Relaxed structures: BaSrRhH5

A uniaxial stress strained BaSrRhH5 along [100]. Positive strain is tensile. Indices refer to the conventional cell of the ordered crystal (Imm2). On the tetragonal axes of the simpler crystal in which Ba and Sr aren't told apart, [100] is of the type <100>. The atoms and the rest of the lattice relaxed, so that the only stress is the imposed one.

BaSrRhH5 (Imm2), relaxed in MS2 (GPAW):
{"group": "Imm2", "cell": {"a": 5.364, "b": 5.587, "c": 7.957}, "sites": [["Ba", "2b", 0, 0.5, 0.0063], ["H", "2a", 0, 0, 0.0147], ["H", "8e", 0.2208, 0.2164, 0.2564], ["Rh", "2a", 0, 0, 0.2454], ["Sr", "2b", 0, 0.5, 0.5023]]}

BaSrRhH5 (Imm2), relaxed in vdW-DF-cx (SIESTA):
{"group": "Imm2", "cell": {"a": 5.29, "b": 5.573, "c": 7.888}, "sites": [["Ba", "2b", 0, 0.5, 0.008], ["H", "2a", 0, 0, 0.0118], ["H", "8e", 0.2239, 0.2179, 0.2568], ["Rh", "2a", 0, 0, 0.245], ["Sr", "2b", 0, 0.5, 0.5022]]}

BaSrRhH5 (Imm2), -2.4% uniaxial strain along [100], relaxed in HSE06 (VASP):
{"group": "Imm2", "cell": {"a": 5.248, "b": 5.659, "c": 7.975}, "sites": [["Ba", "2b", 0, 0.5, 0.0087], ["H", "2a", 0, 0, 0.0159], ["H", "8e", 0.2221, 0.2123, 0.2564], ["Rh", "2a", 0, 0, 0.2433], ["Sr", "2b", 0, 0.5, 0.5009]]}

BaSrRhH5 (Imm2), -2.4% uniaxial strain along [100], relaxed in PBEsol (GPAW):
{"group": "Imm2", "cell": {"a": 5.184, "b": 5.634, "c": 7.898}, "sites": [["Ba", "2b", 0, 0.5, 0.0102], ["H", "2a", 0, 0, 0.0152], ["H", "8e", 0.225, 0.2139, 0.256], ["Rh", "2a", 0, 0, 0.2435], ["Sr", "2b", 0, 0.5, 0.5013]]}

BaSrRhH5 (Imm2), -2.4% uniaxial strain along [100], relaxed in r2SCAN (VASP):
{"group": "Imm2", "cell": {"a": 5.246, "b": 5.67, "c": 7.989}, "sites": [["Ba", "2b", 0, 0.5, 0.0088], ["H", "2a", 0, 0, 0.0162], ["H", "8e", 0.2222, 0.2123, 0.2561], ["Rh", "2a", 0, 0, 0.2442], ["Sr", "2b", 0, 0.5, 0.5006]]}

BaSrRhH5 (Imm2), -2.4% uniaxial strain along [100], relaxed in MS2 (GPAW):
{"group": "Imm2", "cell": {"a": 5.237, "b": 5.643, "c": 7.977}, "sites": [["Ba", "2b", 0, 0.5, 0.009], ["H", "2a", 0, 0, 0.0146], ["H", "8e", 0.2252, 0.215, 0.256], ["Rh", "2a", 0, 0, 0.2454], ["Sr", "2b", 0, 0.5, 0.5011]]}

BaSrRhH5 (Imm2), -2.4% uniaxial strain along [100], relaxed in vdW-DF-cx (SIESTA):
{"group": "Imm2", "cell": {"a": 5.165, "b": 5.63, "c": 7.908}, "sites": [["Ba", "2b", 0, 0.5, 0.0108], ["H", "2a", 0, 0, 0.0119], ["H", "8e", 0.2283, 0.2165, 0.2565], ["Rh", "2a", 0, 0, 0.2451], ["Sr", "2b", 0, 0.5, 0.5003]]}

BaSrRhH5 (Imm2), -1.2% uniaxial strain along [100], relaxed in HSE06 (VASP):
{"group": "Imm2", "cell": {"a": 5.312, "b": 5.63, "c": 7.964}, "sites": [["Ba", "2b", 0, 0.5, 0.0074], ["H", "2a", 0, 0, 0.0158], ["H", "8e", 0.22, 0.213, 0.2565], ["Rh", "2a", 0, 0, 0.2433], ["Sr", "2b", 0, 0.5, 0.5016]]}

BaSrRhH5 (Imm2), -1.2% uniaxial strain along [100], relaxed in PBEsol (GPAW):
{"group": "Imm2", "cell": {"a": 5.247, "b": 5.605, "c": 7.887}, "sites": [["Ba", "2b", 0, 0.5, 0.0088], ["H", "2a", 0, 0, 0.0151], ["H", "8e", 0.2227, 0.2146, 0.2561], ["Rh", "2a", 0, 0, 0.2435], ["Sr", "2b", 0, 0.5, 0.5022]]}

BaSrRhH5 (Imm2), -1.2% uniaxial strain along [100], relaxed in r2SCAN (VASP):
{"group": "Imm2", "cell": {"a": 5.311, "b": 5.642, "c": 7.98}, "sites": [["Ba", "2b", 0, 0.5, 0.0075], ["H", "2a", 0, 0, 0.0162], ["H", "8e", 0.22, 0.213, 0.2563], ["Rh", "2a", 0, 0, 0.2441], ["Sr", "2b", 0, 0.5, 0.5013]]}

BaSrRhH5 (Imm2), -1.2% uniaxial strain along [100], relaxed in MS2 (GPAW):
{"group": "Imm2", "cell": {"a": 5.301, "b": 5.614, "c": 7.967}, "sites": [["Ba", "2b", 0, 0.5, 0.0076], ["H", "2a", 0, 0, 0.0147], ["H", "8e", 0.223, 0.2157, 0.2562], ["Rh", "2a", 0, 0, 0.2454], ["Sr", "2b", 0, 0.5, 0.5018]]}

BaSrRhH5 (Imm2), -1.2% uniaxial strain along [100], relaxed in vdW-DF-cx (SIESTA):
{"group": "Imm2", "cell": {"a": 5.229, "b": 5.601, "c": 7.898}, "sites": [["Ba", "2b", 0, 0.5, 0.0094], ["H", "2a", 0, 0, 0.0118], ["H", "8e", 0.226, 0.2173, 0.2567], ["Rh", "2a", 0, 0, 0.245], ["Sr", "2b", 0, 0.5, 0.5013]]}

BaSrRhH5 (Imm2), +1.2% uniaxial strain along [100], relaxed in HSE06 (VASP):
{"group": "Imm2", "cell": {"a": 5.441, "b": 5.575, "c": 7.943}, "sites": [["Ba", "2b", 0, 0.5, 0.0049], ["H", "2a", 0, 0, 0.0159], ["H", "8e", 0.2157, 0.2143, 0.2569], ["Rh", "2a", 0, 0, 0.2433], ["Sr", "2b", 0, 0.5, 0.5025]]}

BaSrRhH5 (Imm2), +1.2% uniaxial strain along [100], relaxed in PBEsol (GPAW):
{"group": "Imm2", "cell": {"a": 5.375, "b": 5.549, "c": 7.862}, "sites": [["Ba", "2b", 0, 0.5, 0.0061], ["H", "2a", 0, 0, 0.015], ["H", "8e", 0.2183, 0.2161, 0.2565], ["Rh", "2a", 0, 0, 0.2435], ["Sr", "2b", 0, 0.5, 0.5035]]}

BaSrRhH5 (Imm2), +1.2% uniaxial strain along [100], relaxed in r2SCAN (VASP):
{"group": "Imm2", "cell": {"a": 5.44, "b": 5.586, "c": 7.957}, "sites": [["Ba", "2b", 0, 0.5, 0.0049], ["H", "2a", 0, 0, 0.0162], ["H", "8e", 0.2158, 0.2143, 0.2567], ["Rh", "2a", 0, 0, 0.2441], ["Sr", "2b", 0, 0.5, 0.5024]]}

BaSrRhH5 (Imm2), +1.2% uniaxial strain along [100], relaxed in MS2 (GPAW):
{"group": "Imm2", "cell": {"a": 5.43, "b": 5.56, "c": 7.944}, "sites": [["Ba", "2b", 0, 0.5, 0.005], ["H", "2a", 0, 0, 0.0147], ["H", "8e", 0.2187, 0.217, 0.2566], ["Rh", "2a", 0, 0, 0.2454], ["Sr", "2b", 0, 0.5, 0.5028]]}

BaSrRhH5 (Imm2), +1.2% uniaxial strain along [100], relaxed in vdW-DF-cx (SIESTA):
{"group": "Imm2", "cell": {"a": 5.356, "b": 5.542, "c": 7.875}, "sites": [["Ba", "2b", 0, 0.5, 0.0066], ["H", "2a", 0, 0, 0.0117], ["H", "8e", 0.2217, 0.2188, 0.257], ["Rh", "2a", 0, 0, 0.245], ["Sr", "2b", 0, 0.5, 0.503]]}

BaSrRhH5 (Imm2), +2.4% uniaxial strain along [100], relaxed in HSE06 (VASP):
{"group": "Imm2", "cell": {"a": 5.506, "b": 5.547, "c": 7.932}, "sites": [["Ba", "2b", 0, 0.5, 0.9963], ["H", "2a", 0, 0, 0.9841], ["H", "8e", 0.2137, 0.215, 0.7429], ["Rh", "2a", 0, 0, 0.7567], ["Sr", "2b", 0, 0.5, 0.4972]]}

BaSrRhH5 (Imm2), +2.4% uniaxial strain along [100], relaxed in PBEsol (GPAW):
{"group": "Imm2", "cell": {"a": 5.439, "b": 5.52, "c": 7.85}, "sites": [["Ba", "2b", 0, 0.5, 0.0047], ["H", "2a", 0, 0, 0.0151], ["H", "8e", 0.2162, 0.2168, 0.2567], ["Rh", "2a", 0, 0, 0.2436], ["Sr", "2b", 0, 0.5, 0.5041]]}

BaSrRhH5 (Imm2), +2.4% uniaxial strain along [100], relaxed in r2SCAN (VASP):
{"group": "Imm2", "cell": {"a": 5.504, "b": 5.559, "c": 7.945}, "sites": [["Ba", "2b", 0, 0.5, 0.9964], ["H", "2a", 0, 0, 0.9838], ["H", "8e", 0.2138, 0.2149, 0.7431], ["Rh", "2a", 0, 0, 0.7559], ["Sr", "2b", 0, 0.5, 0.4973]]}

BaSrRhH5 (Imm2), +2.4% uniaxial strain along [100], relaxed in MS2 (GPAW):
{"group": "Imm2", "cell": {"a": 5.494, "b": 5.532, "c": 7.933}, "sites": [["Ba", "2b", 0, 0.5, 0.9963], ["H", "2a", 0, 0, 0.9852], ["H", "8e", 0.2166, 0.2177, 0.7432], ["Rh", "2a", 0, 0, 0.7545], ["Sr", "2b", 0, 0.5, 0.4969]]}

BaSrRhH5 (Imm2), +2.4% uniaxial strain along [100], relaxed in vdW-DF-cx (SIESTA):
{"group": "Imm2", "cell": {"a": 5.419, "b": 5.513, "c": 7.865}, "sites": [["Ba", "2b", 0, 0.5, 0.9948], ["H", "2a", 0, 0, 0.9883], ["H", "8e", 0.2196, 0.2195, 0.7428], ["Rh", "2a", 0, 0, 0.755], ["Sr", "2b", 0, 0.5, 0.4963]]}

BaSrRhH5 (Imm2), +2.4% uniaxial strain along [100], other dimensions held, relaxed in HSE06 (VASP):
{"group": "Imm2", "cell": {"a": 5.506, "b": 5.603, "c": 7.952}, "sites": [["Ba", "2b", 0, 0.5, 0.0045], ["H", "2a", 0, 0, 0.0164], ["H", "8e", 0.2135, 0.2132, 0.2569], ["Rh", "2a", 0, 0, 0.2428], ["Sr", "2b", 0, 0.5, 0.5028]]}

BaSrRhH5 (Imm2), +2.4% uniaxial strain along [100], other dimensions held, relaxed in PBEsol (GPAW):
{"group": "Imm2", "cell": {"a": 5.439, "b": 5.577, "c": 7.874}, "sites": [["Ba", "2b", 0, 0.5, 0.0055], ["H", "2a", 0, 0, 0.0155], ["H", "8e", 0.216, 0.2149, 0.2565], ["Rh", "2a", 0, 0, 0.243], ["Sr", "2b", 0, 0.5, 0.504]]}

BaSrRhH5 (Imm2), +2.4% uniaxial strain along [100], other dimensions held, relaxed in r2SCAN (VASP):
{"group": "Imm2", "cell": {"a": 5.504, "b": 5.617, "c": 7.967}, "sites": [["Ba", "2b", 0, 0.5, 0.0044], ["H", "2a", 0, 0, 0.0167], ["H", "8e", 0.2136, 0.2131, 0.2567], ["Rh", "2a", 0, 0, 0.2435], ["Sr", "2b", 0, 0.5, 0.5027]]}

BaSrRhH5 (Imm2), +2.4% uniaxial strain along [100], other dimensions held, relaxed in MS2 (GPAW):
{"group": "Imm2", "cell": {"a": 5.494, "b": 5.589, "c": 7.957}, "sites": [["Ba", "2b", 0, 0.5, 0.0045], ["H", "2a", 0, 0, 0.0153], ["H", "8e", 0.2164, 0.2159, 0.2566], ["Rh", "2a", 0, 0, 0.245], ["Sr", "2b", 0, 0.5, 0.5031]]}

BaSrRhH5 (Imm2), +2.4% uniaxial strain along [100], other dimensions held, relaxed in vdW-DF-cx (SIESTA):
{"group": "Imm2", "cell": {"a": 5.419, "b": 5.57, "c": 7.887}, "sites": [["Ba", "2b", 0, 0.5, 0.006], ["H", "2a", 0, 0, 0.0121], ["H", "8e", 0.2194, 0.2177, 0.257], ["Rh", "2a", 0, 0, 0.2445], ["Sr", "2b", 0, 0.5, 0.5034]]}
